Relaxed surfaces of W7Mo (Im-3m)

Miller indices refer to the conventional cell with roughly a = 6.4 Å. A slab's termination, or an adsorbate's site, needn't be the most stable one. Unless it was free, the lattice is the bulk crystal's, which may come from another functional.

A (100) slab (4 Mo and 28 W atoms), relaxed in r2SCAN:
32
Lattice="6.3356 0 0 0 6.3356 0 0 0 27.4113" pbc="T T F"
W 1.584 1.59 7.643
W 1.584 4.746 7.643
Mo 0.026 0 8.97
W 3.14 0 8.992
W 0.031 3.168 8.995
W 3.141 3.168 8.98
W 4.752 1.583 10.523
W 4.752 4.753 10.523
W 1.583 1.583 10.555
W 1.583 4.753 10.555
W 3.175 0 12.132
W 6.329 0 12.131
Mo 3.176 3.168 12.136
W 6.327 3.168 12.135
W 1.584 1.584 13.699
W 4.751 1.584 13.712
W 1.584 4.752 13.699
W 4.751 4.752 13.712
Mo 0.008 0 15.276
W 3.159 0 15.276
W 0.007 3.168 15.28
W 3.161 3.168 15.28
W 1.585 1.585 16.888
W 4.751 1.585 16.856
W 1.585 4.75 16.888
W 4.751 4.751 16.856
W 3.199 0 18.416
W 6.309 0 18.431
Mo 3.194 3.168 18.441
W 6.307 3.168 18.419
W 4.751 1.578 19.769
W 4.751 4.758 19.769

A (431) slab (9 Mo and 63 W atoms), relaxed in r2SCAN with the first 32 atoms held:
72
Lattice="5.4868 0 0 1.8289 18.6516 0 0 0 25.3014" pbc="T T F"
W 2.743 6.456 10.476
W 5.487 6.456 10.476
Mo 3.658 15.782 10.476
W 6.401 15.782 10.476
W 0.914 3.946 11.098
W 3.658 3.946 11.098
W 1.829 13.271 11.098
W 4.572 13.271 11.098
W 1.829 1.435 11.719
W 4.572 1.435 11.719
W 2.743 10.761 11.719
Mo 5.487 10.761 11.719
W 0.914 8.25 12.34
W 3.658 8.25 12.34
W 1.829 17.576 12.34
W 4.572 17.576 12.34
Mo 1.829 5.739 12.961
W 4.572 5.739 12.961
W 2.743 15.065 12.961
W 5.487 15.065 12.961
W 2.743 3.228 13.583
W 5.487 3.228 13.583
W 3.658 12.554 13.583
W 6.401 12.554 13.583
W 0.914 0.717 14.204
Mo 3.658 0.717 14.204
W 1.829 10.043 14.204
W 4.572 10.043 14.204
W 2.743 7.532 14.825
W 5.487 7.532 14.825
W 3.658 16.858 14.825
W 6.401 16.858 14.825
W 1.775 0.271 7.556
W 4.509 0.281 7.567
W 2.692 9.609 7.566
W 5.442 9.621 7.561
W 0.861 7.17 8.095
Mo 3.605 7.164 8.079
W 1.77 16.486 8.085
W 4.517 16.486 8.096
W 1.808 4.668 8.703
W 4.555 4.664 8.706
W 2.731 13.996 8.7
W 5.475 13.99 8.692
W 2.727 2.167 9.208
Mo 5.469 2.166 9.207
W 3.651 11.499 9.204
W 6.402 11.495 9.206
W 1.83 8.962 9.871
W 4.573 8.967 9.865
W 2.741 18.287 9.866
W 5.483 18.288 9.872
W 0.915 5.022 15.44
W 3.661 5.023 15.43
Mo 1.835 14.353 15.436
W 4.577 14.35 15.436
W 1.835 2.496 16.086
W 4.577 2.497 16.095
W 2.757 11.818 16.09
W 5.502 11.821 16.086
W 0.93 9.319 16.595
Mo 3.676 9.329 16.618
W 1.85 18.649 16.61
W 4.59 18.649 16.599
W 1.877 6.822 17.203
W 4.624 6.815 17.205
W 2.802 16.156 17.211
W 5.542 16.161 17.215
W 2.802 4.378 17.731
W 3.732 13.703 17.744
W 6.48 13.711 17.723
Mo 5.521 4.372 17.758

A (431) slab (9 Mo and 63 W atoms), relaxed in r2SCAN with the first 28 atoms held:
72
Lattice="5.4868 0 0 1.8289 18.6516 0 0 0 25.9227" pbc="T T F"
W 0.914 3.946 11.098
W 3.658 3.946 11.098
W 1.829 13.271 11.098
W 4.572 13.271 11.098
W 1.829 1.435 11.719
W 4.572 1.435 11.719
W 2.743 10.761 11.719
Mo 5.487 10.761 11.719
W 0.914 8.25 12.34
W 3.658 8.25 12.34
W 1.829 17.576 12.34
W 4.572 17.576 12.34
Mo 1.829 5.739 12.961
W 4.572 5.739 12.961
W 2.743 15.065 12.961
W 5.487 15.065 12.961
W 2.743 3.228 13.583
W 5.487 3.228 13.583
W 3.658 12.554 13.583
W 6.401 12.554 13.583
W 0.914 0.717 14.204
Mo 3.658 0.717 14.204
W 1.829 10.043 14.204
W 4.572 10.043 14.204
W 2.743 7.532 14.825
W 5.487 7.532 14.825
W 3.658 16.858 14.825
W 6.401 16.858 14.825
W 1.766 0.257 7.55
W 4.499 0.265 7.56
W 1.775 16.472 8.092
W 4.522 16.472 8.103
W 0.819 7.116 8.188
Mo 3.587 7.123 8.163
W 1.763 4.648 8.726
W 4.508 4.647 8.723
W 2.731 13.994 8.694
W 5.475 13.989 8.685
W 2.737 2.149 9.205
Mo 5.48 2.145 9.204
W 3.625 11.493 9.321
W 6.372 11.495 9.332
W 1.817 8.986 9.839
W 4.562 8.986 9.83
W 2.732 18.28 9.864
W 5.476 18.281 9.87
W 2.735 6.461 10.471
W 5.474 6.459 10.48
Mo 3.642 15.767 10.482
W 6.386 15.767 10.482
W 0.928 5.034 15.444
W 3.673 5.031 15.438
Mo 1.843 14.347 15.449
W 4.584 14.344 15.448
W 1.834 2.521 16.054
W 4.58 2.517 16.06
W 2.758 11.814 16.088
W 5.503 11.817 16.083
W 0.944 9.307 16.588
Mo 3.69 9.315 16.608
W 2.737 0 16.718
W 1.829 18.646 16.723
W 1.842 6.803 17.225
W 4.583 6.802 17.221
W 2.811 16.157 17.204
W 5.551 16.164 17.209
W 3.761 13.684 17.749
W 6.508 13.692 17.728
W 2.789 4.318 17.818
Mo 5.528 4.326 17.837
W 0.978 1.877 18.363
W 3.717 1.866 18.367

A (411) slab (7 Mo and 49 W atoms), relaxed in r2SCAN with the first 24 atoms held:
56
Lattice="8.9599 0 0 -4.48 9.5035 0 0 0 24.4466" pbc="T T F"
W 2.24 1.584 10.357
W 6.72 1.584 10.357
Mo 0 6.336 10.357
W 4.48 6.336 10.357
W 0 3.696 11.103
W 4.48 3.696 11.103
W -2.24 8.448 11.103
W 2.24 8.448 11.103
Mo 0 1.056 11.85
W 4.48 1.056 11.85
W -2.24 5.808 11.85
W 2.24 5.808 11.85
W 2.24 3.168 12.597
W 6.72 3.168 12.597
W 0 7.92 12.597
W 4.48 7.92 12.597
W 2.24 0.528 13.343
W 6.72 0.528 13.343
W 0 5.28 13.343
Mo 4.48 5.28 13.343
W 0 2.64 14.09
W 4.48 2.64 14.09
W -2.24 7.392 14.09
W 2.24 7.392 14.09
Mo 4.48 7.358 7.537
W 2.244 2.631 7.568
W 6.716 2.631 7.568
W 0 7.395 7.556
W 2.236 0.103 8.202
W 6.724 0.103 8.202
W 0 4.857 8.202
W 4.48 4.871 8.203
W 0 2.151 8.832
Mo 4.48 2.152 8.827
W -2.239 6.902 8.837
W 2.239 6.902 8.837
W 2.242 4.251 9.573
W 6.718 4.251 9.573
W 0 9.003 9.568
W 4.48 8.996 9.565
W 2.236 4.726 14.882
W 6.724 4.726 14.882
Mo 0 9.475 14.872
W 4.48 9.474 14.869
W 2.247 2.069 15.596
W 6.713 2.069 15.596
W 0 6.836 15.61
W 4.48 6.83 15.605
Mo 0 4.105 16.258
W 4.48 4.119 16.254
W -2.246 8.883 16.252
W 2.246 8.883 16.252
W 0 1.572 16.872
W 4.48 1.574 16.876
W -2.252 6.363 16.889
W 2.252 6.363 16.889

A (110) slab with C added as an adsorbate (1 C, 2 Mo and 14 W atoms), relaxed in RPBE with the first 8 atoms held:
17
Lattice="5.5341 0 0 -1.8447 5.2176 0 0 0 21.5179" pbc="T T F"
W 0 0 6.206
W 2.767 0 6.208
W -0.922 2.609 6.208
Mo 1.845 2.609 6.19
W 0.922 1.304 8.379
W 3.689 1.304 8.379
W 0 3.913 8.379
W 2.767 3.913 8.379
Mo 5.532 0.002 10.625
W 1.845 2.608 10.586
W -0.922 2.61 10.696
W 0.921 5.217 10.696
W 3.832 1.204 12.891
W 1.071 1.514 12.886
W 2.618 3.703 12.886
W -0.142 4.013 12.891
C 0 0 13.63

A (110) slab with C added as an adsorbate (1 C, 2 Mo and 14 W atoms), relaxed in RPBE with the first 8 atoms held:
17
Lattice="5.5341 0 0 -1.8447 5.2176 0 0 0 21.5179" pbc="T T F"
W 0 0 6.206
W 2.767 0 6.208
W -0.922 2.609 6.208
Mo 1.845 2.609 6.19
W 0.922 1.304 8.379
W 3.689 1.304 8.379
W 0 3.913 8.379
W 2.767 3.913 8.379
Mo 0 0 10.582
W 1.845 2.609 10.621
W 2.767 0 10.692
W -0.923 2.609 10.692
W 0.782 1.105 12.868
W 3.55 1.403 12.893
W 0.139 3.815 12.893
W 2.907 4.112 12.868
C 1.844 2.609 13.654

A (110) slab with C added as an adsorbate (1 C, 2 Mo and 14 W atoms), relaxed in RPBE with the first 8 atoms held:
17
Lattice="5.5341 0 0 -1.8447 5.2176 0 0 0 21.5179" pbc="T T F"
W 0.922 1.304 6.203
W 3.686 1.307 6.194
W 0.003 3.911 6.194
W 2.767 3.914 6.203
Mo 0 0 8.379
W 2.767 0 8.379
W -0.922 2.609 8.379
W 1.845 2.609 8.379
W 3.687 1.306 10.628
W 0.002 3.912 10.582
W 0.923 1.304 10.697
W 2.768 3.913 10.696
W 5.408 0.089 12.889
Mo 1.997 2.501 12.906
W -0.774 2.803 12.88
W 0.792 5.013 12.88
C 3.723 1.282 13.667

A (110) slab with N added as an adsorbate (2 Mo, 1 N and 14 W atoms), relaxed in RPBE with the first 8 atoms held:
17
Lattice="5.5341 0 0 -1.8447 5.2176 0 0 0 21.5179" pbc="T T F"
W 0.922 1.304 6.203
W 3.686 1.307 6.194
W 0.003 3.911 6.194
W 2.767 3.914 6.203
Mo 0 0 8.379
W 2.767 0 8.379
W -0.922 2.609 8.379
W 1.845 2.609 8.379
W 3.694 1.301 10.604
W 0.001 3.912 10.644
W 0.919 1.303 10.68
W 2.767 3.917 10.68
Mo 1.927 2.55 12.815
W 2.756 0.006 12.902
W 5.484 0.036 12.861
W 4.603 2.617 12.902
N -0.338 4.152 13.992

A (110) slab with N added as an adsorbate (2 Mo, 1 N and 14 W atoms), relaxed in RPBE with the first 8 atoms held:
17
Lattice="5.5341 0 0 -1.8447 5.2176 0 0 0 21.5179" pbc="T T F"
W 0 0 6.206
W 2.767 0 6.208
W -0.922 2.609 6.208
Mo 1.845 2.609 6.19
W 0.922 1.304 8.379
W 3.689 1.304 8.379
W 0 3.913 8.379
W 2.767 3.913 8.379
W 1.846 2.608 10.646
Mo -1.837 5.212 10.602
W -0.919 2.613 10.679
W 0.92 5.213 10.679
W 3.766 1.25 12.799
W 0.92 1.31 12.909
W -0.047 3.946 12.874
W 2.761 3.914 12.909
N 1.526 2.834 13.998

A (110) slab with O added as an adsorbate (2 Mo, 1 O and 14 W atoms), relaxed in RPBE with the first 8 atoms held:
17
Lattice="5.5341 0 0 -1.8447 5.2176 0 0 0 21.5179" pbc="T T F"
W 0.922 1.304 6.203
W 3.686 1.307 6.194
W 0.003 3.911 6.194
W 2.767 3.914 6.203
Mo 0 0 8.379
W 2.767 0 8.379
W -0.922 2.609 8.379
W 1.845 2.609 8.379
W 3.7 1.297 10.611
W 0.919 1.301 10.673
W 0.004 3.91 10.657
W 2.769 3.918 10.673
W 5.467 0.048 12.846
Mo 1.964 2.524 12.79
W 2.776 0.005 12.903
W 4.61 2.599 12.903
O -0.44 4.225 14.061

A (110) slab with O added as an adsorbate (2 Mo, 1 O and 14 W atoms), relaxed in RPBE with the first 8 atoms held:
17
Lattice="5.5341 0 0 -1.8447 5.2176 0 0 0 21.5179" pbc="T T F"
W 0.922 1.304 6.203
W 3.686 1.307 6.194
W 0.003 3.911 6.194
W 2.767 3.914 6.203
Mo 0 0 8.379
W 2.767 0 8.379
W -0.922 2.609 8.379
W 1.845 2.609 8.379
W 0.013 3.904 10.609
W 0.928 1.309 10.673
W 3.691 1.304 10.659
W 2.765 3.906 10.673
W -1.725 5.133 12.772
W -0.913 2.605 12.912
Mo 1.776 2.657 12.869
W 0.93 5.21 12.912
O 3.309 1.573 14.069

A (110) slab with O added as an adsorbate (2 Mo, 1 O and 14 W atoms), relaxed in RPBE with the first 8 atoms held:
17
Lattice="5.5341 0 0 -1.8447 5.2176 0 0 0 21.5179" pbc="T T F"
W 0.922 1.304 6.203
W 3.686 1.307 6.194
W 0.003 3.911 6.194
W 2.767 3.914 6.203
Mo 0 0 8.379
W 2.767 0 8.379
W -0.922 2.609 8.379
W 1.845 2.609 8.379
W 0.939 1.295 10.616
W 3.689 1.298 10.667
W 0.006 3.919 10.67
W 2.774 3.91 10.661
W -0.819 2.537 12.765
W 2.706 0.043 12.862
Mo 1.848 2.578 12.913
W 3.687 5.191 12.902
O 2.263 4.32 14.074
